Relaxed structures from a DFT study of the reaction O-H* + SiMe3Cl → O-SiMe2Cl* + CH4 (first ligand exchange) on amorphous SiO2 with 4.1 OH per nm²

They can include metastable forms and reference structures, such as a clean host or a free molecule. Learned potentials proposed many of the starting structures, and made any amorphous part.

A slab (C2ClH17O60Si30), relaxed in r2SCAN+rVV10 with the first 34 atoms held:
110
Lattice="12.0481 0 0 -0.1842 12.0409 0 0 0 27.5" pbc="T T F"
H 6.495 8.504 6
H 1.397 2.37 6.221
H 5.891 4.253 6.189
H 11.44 11.547 6.235
O 0.269 11.591 6.618
O 0.771 2.226 6.933
O 8.161 3.645 7.092
H 10.633 4.226 7.212
Si 6.606 3.958 7.436
Si 6.571 8.685 7.449
Si 0.771 0.764 7.654
O 7.192 10.182 7.743
H 2.94 4.14 7.884
Si 9.444 3.98 8.027
O 5.941 2.668 8.148
O 7.549 7.546 8.092
O 5.076 8.57 8.086
O 2.237 0.405 8.21
O 6.488 5.182 8.481
O 9.145 0.083 8.704
O 11.695 0.874 8.784
O 9.067 5.368 8.81
O 3.884 10.753 8.875
O 9.703 2.679 8.951
Si 7.654 6.183 8.968
Si 7.948 10.878 9
Si 3.326 0.06 9.347
Si 10.2 1.178 9.301
Si 4.285 9.267 9.312
O 8.806 9.659 9.647
O 2.968 8.441 9.835
O 6.863 11.426 10.101
O 5.329 9.28 10.562
O 2.308 11.819 10.685
Si 3.012 4.293 9.33
O 3.005 5.889 9.463
O 4.471 1.164 9.661
Si 5.366 2.515 9.671
O 4.383 3.747 9.987
O 1.803 3.588 10.153
O 7.321 6.418 10.536
Si 2.849 7.021 10.573
O 6.527 2.624 10.814
O 10.355 1.095 10.901
Si 9.198 9.47 11.213
O 1.406 6.796 11.282
O 10.689 9.987 11.487
O 11.732 3.277 11.564
O 4.134 7.028 11.576
Si 1.301 3.311 11.671
O 9.002 7.958 11.712
Si 7.11 11.49 11.706
O 9.044 3.182 11.772
Si 10.452 2.362 11.915
Si 4.962 8.4 11.909
O 7.969 0.862 12.032
Si 7.612 2.434 12.01
Si 7.656 7.082 11.965
Si 2.011 0.283 12.14
O 8.184 10.361 12.101
O 1.954 1.915 12.213
O 0.334 11.785 12.373
O 6.408 7.999 12.488
O 1.703 4.578 12.634
Si 1.183 6.123 12.746
O 5.87 11.327 12.732
O 3.969 9.258 12.847
Si 11.434 10.563 12.798
O 7.939 6.052 13.172
O 0.246 9.309 13.346
O 2.76 11.624 13.272
O 10.711 1.816 13.405
O 11.719 6.14 13.351
O 7.148 2.753 13.528
O 1.971 7.169 13.723
O 10.368 11.2 13.864
Si 3.371 10.276 13.953
Si 1.177 8.451 14.366
Si 5.953 11.284 14.384
Si 10.303 0.668 14.461
H 8.021 10.439 14.568
Si 8.238 6.472 14.729
O 9.703 7.201 14.748
O 8.753 0.909 14.817
Si 11.192 6.61 14.837
Si 7.403 1.845 14.879
O 2.284 9.5 14.884
O 7.123 10.262 14.873
O 4.568 10.686 14.938
O 6.233 0.734 14.961
H 7.027 8.347 15.132
O 7.109 7.41 15.365
O 0.146 7.767 15.419
Cl 1.225 2.989 15.575
O 8.359 5.125 15.636
O 11.215 0.806 15.774
H 11.808 4.655 15.809
O 11.108 5.327 15.838
H 9.277 4.954 15.911
H 7.573 3.704 16.059
O 7.368 2.755 16.187
H 1.885 11.948 16.323
Si 0.27 1.52 16.731
C 1.564 0.301 17.207
H 0.933 11.5 17.741
H 2.32 0.755 17.849
H 10.728 3.086 17.764
C 11.471 2.373 18.128
H 10.95 1.64 18.748
H 0.134 2.911 18.757
